Relaxed crystal structures

Mg3TeSe2 (Immm), relaxed in r2SCAN+rVV10:
{"group": "Immm", "cell": {"a": 3.964, "b": 11.932, "c": 5.636}, "sites": [["Mg", "2c", 0.5, 0.5, 0], ["Mg", "4h", 0, 0.3192, 0.5], ["Te", "2a", 0, 0, 0], ["Se", "4g", 0, 0.334, 0]]}

Ca3TeSe2 (Immm), relaxed in r2SCAN+rVV10:
{"group": "Immm", "cell": {"a": 4.271, "b": 12.857, "c": 6.083}, "sites": [["Ca", "2c", 0.5, 0.5, 0], ["Ca", "4h", 0, 0.3222, 0.5], ["Te", "2a", 0, 0, 0], ["Se", "4g", 0, 0.3349, 0]]}
